Relaxed structures: Fd-3m Co3O4(100) on Fd-3m CoAl2O4(100)

1 cell of Co3O4(100) on 1 of CoAl2O4(100), with [011] along [011]; the film is strained by +0.5% and +0.5% in the plane and −0.6% along its normal. The learned potential PET-MAD placed the film on the substrate, for up to three pairs of terminations. DFT then relaxed up to 6 Å on each side of the interface, with the rest of the substrate held and the rest of the film rigid, and the same atoms of each slab alone.

The interface (18 Al, 42 Co and 80 O atoms), relaxed in r2SCAN+rVV10:
140
Lattice="5.7049 0 0 0 5.7049 0 0 0 53.76" pbc="T T F"
O 1.215 5.287 6.593
O 4.208 3.502 7.083
Al 5.591 4.462 7.171
Co 2.369 5.655 7.982
Al 4.192 2.875 8.805
O 5.655 1.711 8.892
O 0.076 4.184 8.946
O 2.759 1.579 9.013
Al 1.321 2.836 9.232
O 2.737 4.114 9.17
Co 5.692 0.146 10.013
O 4.084 2.843 10.874
Al 2.868 1.418 11.034
O 1.577 2.819 11.019
Al 2.855 4.276 11.034
O 1.582 0.011 11.142
O 4.117 0.002 11.133
Co 5.626 2.852 12.05
O 2.852 1.263 12.931
O 2.852 4.442 12.931
Al 1.426 0 13.047
Al 4.279 0 13.047
O 0 1.263 13.163
O 0 4.442 13.163
Co 2.852 2.852 14.056
O 1.263 0 14.948
O 4.442 0 14.948
Al 0 1.426 15.064
Al 0 4.279 15.064
O 1.263 2.852 15.18
O 4.442 2.852 15.18
Co 2.852 0 16.073
O 0 1.59 16.965
O 0 4.115 16.965
Al 1.426 2.852 17.081
Al 4.279 2.852 17.081
O 2.852 1.59 17.197
O 2.852 4.115 17.197
Co 0 0 18.09
O 1.59 2.852 18.983
O 4.115 2.852 18.983
Al 2.852 1.426 19.098
Al 2.852 4.279 19.098
O 1.59 0 19.214
O 4.115 0 19.214
Co 0 2.853 20.109
O 2.853 1.267 21.003
O 2.853 4.438 21.003
Al 1.428 0 21.117
Al 4.277 0 21.118
O 0 1.26 21.233
O 0 4.446 21.234
Co 2.851 2.853 22.133
O 4.436 0.001 23.024
O 1.264 5.704 23.022
Al 0.003 1.427 23.137
Al 0.001 4.279 23.138
O 1.252 2.854 23.223
O 4.443 2.852 23.249
Co 2.847 0.001 24.154
O 5.69 1.574 25.034
O 5.688 4.133 25.035
Co 1.43 2.854 25.143
O 2.866 1.591 25.239
Al 4.281 2.852 25.151
O 2.868 4.115 25.238
Co 0.013 0.001 26.165
O 1.596 2.854 27.042
O 4.144 2.854 27.037
Co 2.862 1.427 27.145
Co 2.862 4.282 27.144
O 1.597 0.002 27.248
O 4.129 0.002 27.248
Co 0.016 2.854 28.152
O 2.863 1.271 29.042
O 2.862 4.437 29.042
Co 1.439 0.002 29.142
Co 4.287 0.002 29.143
O 0.011 1.268 29.242
O 0.011 4.441 29.242
Co 2.862 2.854 30.137
O 1.289 0.002 31.038
O 4.435 0.002 31.038
Co 0.01 1.428 31.14
Co 0.01 4.28 31.14
O 1.289 2.854 31.243
O 4.435 2.854 31.243
Co 2.862 0.002 32.137
O 0.01 1.575 33.031
O 0.01 4.134 33.031
Co 1.436 2.854 33.134
Co 4.288 2.854 33.134
O 2.862 1.575 33.237
O 2.862 4.134 33.237
Co 0.01 0.002 34.131
O 1.583 2.854 35.025
O 4.141 2.854 35.025
Co 2.862 1.428 35.128
Co 2.862 4.28 35.128
O 1.583 0.002 35.231
O 4.141 0.002 35.231
Co 0.01 2.854 36.125
O 2.862 1.281 37.019
O 2.862 4.428 37.019
Co 1.436 0.002 37.122
Co 4.288 0.002 37.122
O 0.01 1.281 37.224
O 0.01 4.428 37.224
Co 2.862 2.854 38.119
O 1.289 0.002 39.013
O 4.435 0.002 39.013
Co 0.01 1.428 39.116
Co 0.01 4.28 39.116
O 1.289 2.854 39.218
O 4.435 2.854 39.218
Co 2.862 0.002 40.112
O 0.01 1.575 41.007
O 0.01 4.134 41.007
Co 1.436 2.854 41.109
Co 4.288 2.854 41.109
O 2.862 1.575 41.212
O 2.862 4.134 41.212
Co 0.01 0.002 42.106
O 1.583 2.854 43.001
O 4.141 2.854 43.001
Co 2.862 1.428 43.103
Co 2.862 4.28 43.103
O 1.583 0.002 43.206
O 4.141 0.002 43.206
Co 0.01 2.854 44.1
O 2.862 1.281 44.994
O 2.862 4.428 44.994
Co 1.436 0.002 45.097
Co 4.288 0.002 45.097
O 0.01 1.281 45.2
O 0.01 4.428 45.2
Co 2.862 2.854 46.094
O 1.289 0.002 46.988
Co 0.01 4.28 47.091
O 4.435 2.854 47.194

The strained slab of Fd-3m Co3O4(100) alone (33 Co and 44 O atoms), relaxed in r2SCAN+rVV10:
77
Lattice="5.7049 0 0 0 5.7049 0 0 0 35.84" pbc="T T F"
O 0.389 4.124 6.783
Co 1.568 2.919 7.039
O 2.581 1.561 7.1
Co 5.698 5.31 8.048
Co 2.836 1.431 8.905
O 1.562 2.879 8.889
O 4.053 2.867 8.932
Co 2.834 4.24 9.004
O 4.102 5.699 8.998
O 1.558 5.701 9.053
Co 5.625 2.833 9.92
O 2.851 1.262 10.846
Co 1.422 0.002 10.945
Co 4.276 0.003 10.936
O 2.847 4.457 10.883
O 5.704 1.268 11.038
O 5.702 4.433 11.034
Co 2.855 2.84 11.934
O 1.277 0.005 12.833
O 4.424 0.005 12.833
Co 5.703 1.431 12.935
Co 5.703 4.284 12.935
O 1.277 2.858 13.038
O 4.424 2.858 13.038
Co 2.851 0.005 13.932
O 5.703 1.578 14.827
O 5.703 4.137 14.827
Co 1.424 2.858 14.929
Co 4.277 2.858 14.929
O 2.851 1.578 15.032
O 2.851 4.137 15.032
Co 5.703 0.005 15.926
O 1.571 2.858 16.82
O 4.13 2.858 16.82
Co 2.851 1.431 16.923
Co 2.851 4.284 16.923
O 1.571 0.005 17.026
O 4.13 0.005 17.026
Co 5.703 2.858 17.92
O 2.851 1.285 18.814
O 2.851 4.431 18.814
Co 1.424 0.005 18.917
Co 4.277 0.005 18.917
O 5.703 1.285 19.02
O 5.703 4.431 19.02
Co 2.851 2.858 19.914
O 1.277 0.005 20.808
O 4.424 0.005 20.808
Co 5.703 1.431 20.911
Co 5.703 4.284 20.911
O 1.277 2.858 21.013
O 4.424 2.858 21.013
Co 2.851 0.005 21.908
O 5.703 1.578 22.802
O 5.703 4.137 22.802
Co 1.424 2.858 22.905
Co 4.277 2.858 22.905
O 2.851 1.578 23.007
O 2.851 4.137 23.007
Co 5.703 0.005 23.901
O 1.571 2.858 24.796
O 4.13 2.858 24.796
Co 2.851 1.431 24.898
Co 2.851 4.284 24.898
O 1.571 0.005 25.001
O 4.13 0.005 25.001
Co 5.703 2.858 25.895
O 2.851 1.285 26.79
O 2.851 4.431 26.79
Co 1.424 0.005 26.892
Co 4.277 0.005 26.892
O 5.703 1.285 26.995
O 5.703 4.431 26.995
Co 2.851 2.858 27.889
O 1.277 0.005 28.783
Co 5.703 4.284 28.886
O 4.424 2.858 28.989
